Relaxed surfaces of SrPtGe3 (I4mm)

Miller indices refer to the conventional cell with roughly a = 4.5 Å, c = 10.1 Å. A slab's termination, or an adsorbate's site, needn't be the most stable one. Unless it was free, the lattice is the bulk crystal's, which may come from another functional.

A (112) slab (9 Ge, 3 Pt and 3 Sr atoms), relaxed in RPBE with the first 6 atoms held:
15
Lattice="6.1077 0 0 0 6.4831 0 0 0 22.2307" pbc="T T F"
Pt 3.012 0 6.943
Ge 1.215 1.691 7.093
Ge 1.215 4.792 7.093
Sr 4.282 3.242 7.279
Ge 5.353 0 7.685
Pt 1.392 3.242 9.197
Sr 2.7 0 9.939
Ge 5.714 1.605 9.988
Ge 5.714 4.878 9.988
Ge 3.533 3.242 10.58
Pt 5.931 0 11.994
Sr 1 3.242 12.697
Ge 4.056 1.591 12.784
Ge 4.056 4.892 12.784
Ge 2.025 0 13.197

A (112) slab (9 Ge, 3 Pt and 3 Sr atoms), relaxed in RPBE with the first 9 atoms held:
15
Lattice="6.1077 0 0 0 6.4831 0 0 0 22.2307" pbc="T T F"
Ge 1.995 0 6.526
Ge 4.036 1.596 6.951
Ge 4.036 4.887 6.951
Sr 0.986 3.242 7.053
Pt 5.9 0 7.755
Ge 3.525 3.242 9.197
Sr 2.668 0 9.734
Ge 5.676 1.621 9.763
Ge 5.676 4.862 9.763
Pt 1.359 3.242 10.547
Ge 5.342 0 12.041
Sr 4.268 3.242 12.449
Ge 1.201 1.678 12.636
Ge 1.201 4.806 12.636
Pt 3.009 0 12.788

A (112) slab with H added as an adsorbate (9 Ge, 1 H, 3 Pt and 3 Sr atoms), relaxed in RPBE with the first 9 atoms held:
16
Lattice="6.1077 0 0 0 6.4831 0 0 0 22.2307" pbc="T T F"
Ge 1.995 0 6.526
Ge 4.036 1.596 6.951
Ge 4.036 4.887 6.951
Sr 0.986 3.242 7.053
Pt 5.9 0 7.755
Ge 3.525 3.242 9.197
Sr 2.668 0 9.734
Ge 5.676 1.621 9.763
Ge 5.676 4.862 9.763
Pt 1.373 3.242 10.579
Ge 5.248 0 11.996
Ge 1.196 1.537 12.544
Sr 4.25 3.242 12.544
Ge 1.196 4.947 12.544
Pt 3.063 0 13.073
H 4.014 0 14.391

A (112) slab with H added as an adsorbate (9 Ge, 1 H, 3 Pt and 3 Sr atoms), relaxed in RPBE with the first 9 atoms held:
16
Lattice="6.1077 0 0 0 6.4831 0 0 0 22.2307" pbc="T T F"
Ge 1.995 0 6.526
Ge 4.036 1.596 6.951
Ge 4.036 4.887 6.951
Sr 0.986 3.242 7.053
Pt 5.9 0 7.755
Ge 3.525 3.242 9.197
Sr 2.668 0 9.734
Ge 5.676 1.621 9.763
Ge 5.676 4.862 9.763
Pt 1.372 3.23 10.533
Ge 5.256 0.031 12.003
Ge 1.112 4.841 12.506
Ge 1.267 1.512 12.551
Sr 4.259 3.238 12.552
Pt 3.03 6.269 13.019
H 3.855 5.419 14.164

A (112) slab with H added as an adsorbate (9 Ge, 1 H, 3 Pt and 3 Sr atoms), relaxed in RPBE with the first 6 atoms held:
16
Lattice="6.1077 0 0 0 6.4831 0 0 0 22.2307" pbc="T T F"
Pt 3.012 0 6.943
Ge 1.215 1.691 7.093
Ge 1.215 4.792 7.093
Sr 4.282 3.242 7.279
Ge 5.353 0 7.685
Pt 1.392 3.242 9.197
Ge 5.707 1.605 9.937
Ge 5.708 4.879 9.938
Sr 2.729 0 9.975
Ge 3.573 3.242 10.535
Pt 5.95 0.002 11.948
Sr 1.045 3.241 12.602
Ge 4.181 1.663 12.759
Ge 4.182 4.824 12.758
Ge 2.102 6.482 13.132
H 2.007 0.019 14.713
